Relaxed surfaces of Ta4Cu2O11 (C2221)

Miller indices refer to the conventional cell with roughly a = 6.2 Å, b = 10.9 Å, c = 12.5 Å. A slab's termination, or an adsorbate's site, needn't be the most stable one. Unless it was free, the lattice is the bulk crystal's, which may come from another functional.

A (130) slab (16 Cu, 88 O and 32 Ta atoms), relaxed in r2SCAN+U with the first 48 atoms held:
136
Lattice="10.7587 0 0 0 12.4974 0 0 0 27.2807" pbc="T T F"
O 6.78 0 11.289
O 0.321 4.289 11.445
O 10.4 8.157 11.462
Ta 1.8 3.124 12.048
O 9.022 0.358 12.062
Cu 7.446 3.138 12.103
O 8.959 5.891 12.098
O 1.792 6.607 12.108
Cu 3.369 9.387 12.067
Ta 9.015 9.373 12.122
O 1.855 12.139 12.071
O 0.415 1.908 12.707
O 10.493 10.538 12.725
Ta 0.062 0.048 12.926
O 4.035 6.249 12.88
O 6.712 6.247 12.873
O 3.167 1.963 13.01
O 7.754 10.589 12.995
Ta 3.49 0 13.196
Ta 7.388 12.449 13.193
Cu 1.036 9.359 13.419
O 5.442 0.002 13.608
O 7.401 1.959 13.577
O 3.491 10.535 13.568
O 1.954 4.286 13.713
O 0.003 6.251 13.672
O 8.803 8.208 13.704
Cu 4.409 3.11 13.862
Ta 1.955 6.249 14.085
Ta 8.815 6.201 14.088
O 8.449 4.34 14.285
O 2.277 8.211 14.271
O 1.41 0 14.401
Ta 5.383 6.297 14.355
O 9.491 12.495 14.408
O 5.71 4.289 14.556
O 5.03 8.157 14.574
O 3.652 0.358 15.173
Cu 2.076 3.138 15.214
Ta 7.188 3.124 15.159
O 3.589 5.891 15.21
O 7.181 6.607 15.219
Ta 3.645 9.373 15.233
Cu 8.758 9.387 15.178
O 7.244 12.139 15.182
O 5.803 1.908 15.818
O 5.123 10.538 15.836
O 9.423 6.249 15.991
O 5.324 6.045 6.551
O 1.996 4.646 7.248
O 0.061 6.671 7.356
O 8.295 8.041 7.445
Cu 1.769 2.85 7.602
O 8.772 4.569 7.572
O 2.459 8.156 7.829
Cu 8.669 9.816 7.809
Ta 1.82 6.271 8.011
Ta 9.058 6.472 7.972
O 1.428 1.086 8.072
O 6.155 3.311 8.181
Ta 5.375 6.559 8.196
O 5.067 8.403 8.19
O 9.156 11.529 8.303
Cu 4.755 2.176 8.457
O 6.909 0.171 8.892
Ta 7.763 3.628 8.89
O 3.675 5.971 8.926
O 7.147 6.026 8.889
O 3.936 0.624 8.999
Ta 3.452 9.3 8.986
O 2.421 10.866 9.191
O 8.709 2.058 9.468
O 5.102 10.412 9.548
Ta 1.774 0.292 9.635
Cu 6.947 9.59 9.705
O 1.342 6.191 9.821
O 9.471 6.337 9.789
Ta 8.672 12.356 9.832
Ta 5.356 12.243 9.91
O 10.724 0.088 10.214
O 2.027 1.98 10.56
Cu 9.96 2.934 10.645
O 5.37 6.419 10.64
O 3.263 8.294 10.553
O 8.654 10.531 10.595
O 7.389 4.295 10.666
Ta 3.439 6.159 11.011
Ta 7.268 6.323 11.034
O 7.682 8.155 11.047
O 3.136 4.356 11.158
Ta 10.747 6.297 11.394
O 4.23 12.357 11.455
O 1.215 6.108 15.826
Ta 5.456 0.048 15.887
O 2.309 10.605 16.122
Ta 8.935 0.075 16.246
O 8.521 1.906 16.234
Ta 2.006 12.408 16.27
O 0.074 0.171 16.641
Cu 6.243 9.183 16.636
O 8.815 10.544 16.615
O 2.182 2.046 16.728
O 7.549 4.282 16.686
O 3.417 8.228 16.721
O 5.479 6.337 17.067
Ta 0.089 5.994 17.37
Ta 7.531 6.107 17.448
O 6.732 0.088 17.492
O 4.102 12.44 17.46
Cu 9.256 3.342 17.576
Ta 3.671 6.54 17.646
O 0.343 4.164 17.733
O 7.495 8.306 17.813
O 3.023 4.617 18.089
Ta 1.992 3.051 18.295
O 1.508 6.873 18.282
O 9.294 6.419 18.389
Ta 8.44 9.877 18.39
O 1.769 12.219 18.355
O 9.056 12.275 18.392
Cu 0.69 8.425 18.823
O 7.047 5.281 18.978
Ta 0.07 0.311 19.084
O 0.377 2.154 19.09
O 10.048 9.559 19.1
O 4.017 7.335 19.208
Ta 3.625 0.022 19.27
Ta 7.145 0.223 19.309
O 2.986 1.907 19.452
Cu 7.534 3.567 19.472
Cu 3.675 9.099 19.679
O 7.431 10.818 19.709
O 7.909 1.792 19.835
O 5.384 0.422 19.924
O 3.448 10.895 20.032
O 0.12 12.293 20.729

A (111) slab (12 Cu, 66 O and 24 Ta atoms), relaxed in r2SCAN+U with the first 45 atoms held:
102
Lattice="6.2223 0 0 -3.1273 13.6059 0 0 0 29.6674" pbc="T T F"
O 0.655 5.529 11.631
Ta 2.013 10.178 11.801
Cu 0.024 13.53 11.759
O 0.024 10.404 12.061
O 4.625 1.027 12.18
O 2.21 12.032 12.2
O 3.918 9.896 12.335
O 2.336 3.069 12.391
O -0.607 7.752 12.491
O 0.008 3.219 12.948
Ta 4.241 2.875 12.964
O 0.95 0.57 13.233
Cu 1.353 6.098 13.29
Ta -0.825 9.32 13.551
O 1.604 9.362 13.57
Cu -1.321 12.632 13.917
O 4.045 4.439 14.035
O 3.115 1.855 14.307
Ta 1.138 2.245 14.304
O -0.623 11.035 14.644
O 3.919 8.839 14.795
O 5.463 2.003 14.874
O 2.209 6.663 14.883
O 1.51 4.048 15.08
O 0.044 8.326 15.077
Cu 0.008 5.149 15.426
Ta 2.022 8.593 15.363
Ta 3.175 5.056 15.677
O 0.64 13.187 15.668
O 4.757 6.212 15.938
Ta 3.985 1.429 16.079
O 1.556 1.472 16.096
O 1.65 10.395 16.139
Ta -0.015 11.522 16.461
O 3.782 3.403 16.572
Ta -1.082 8.052 16.742
Cu 3.151 11.403 16.7
O 3.152 8.277 17.002
O -0.885 9.905 17.141
O -1.597 12.506 17.121
O 5.463 0.942 17.332
O 0.823 7.769 17.276
O 2.52 5.625 17.432
Ta 1.146 0.748 17.905
O 3.135 1.092 17.889
O 0.753 4.941 6.662
O 2.528 10.055 7.44
O 3.34 5.296 7.991
Ta 1.415 5.155 8.238
O 4.109 2.612 8.387
Cu 3.728 8.702 8.393
Ta 2.665 11.314 8.713
O -1.639 11.551 8.66
Cu 4.797 1.042 8.916
O 0.838 6.79 8.995
O -0.003 4.155 9.284
Ta 4.188 4.168 9.289
O 2.493 13.165 9.609
O 0.887 11.001 9.767
O 2.316 4.023 9.942
O -0.938 8.848 9.86
O 4.547 6.212 10.234
O 3.218 10.319 10.201
Ta -0.946 10.745 10.317
Cu 3.047 7.286 10.559
O 0.617 1.716 10.723
Ta -0.095 7.184 10.669
O 1.586 8.372 11.014
Ta 0.78 3.586 11.114
O 4.734 3.592 11.177
O -1.482 12.525 11.192
Ta 6.21 0.038 11.461
O 0.854 12.114 18.248
Cu 4.416 4.004 18.294
O -1.593 7.208 18.507
Ta 2.363 7.167 18.494
Cu 1.727 10.547 18.783
O 0.953 2.426 18.885
O 3.073 13.249 19.171
Ta 4.145 0.148 19.338
O 2.543 9.032 19.501
O 0.808 6.817 19.667
O -0.848 13.559 19.948
O 4.594 1.993 20.018
O -0.962 4.549 19.965
O 3.203 6.279 20.275
Ta 0.16 2.973 20.441
Ta -1.008 6.64 20.367
Cu 3.154 3.192 20.5
O 1.55 4.136 20.992
Ta -2.608 13.152 20.995
O -1.52 8.39 21.058
O 1.725 13.148 21.105
Ta 2.895 9.543 21.294
Cu -0.144 9.546 21.373
O -2.309 11.344 21.519
O 0.564 1.418 21.565
O 1.38 10.478 21.643
Ta 1.861 6.116 21.813
O -0.089 6.176 21.991
O 2.302 8 22.194
O 2.645 5.391 23.165
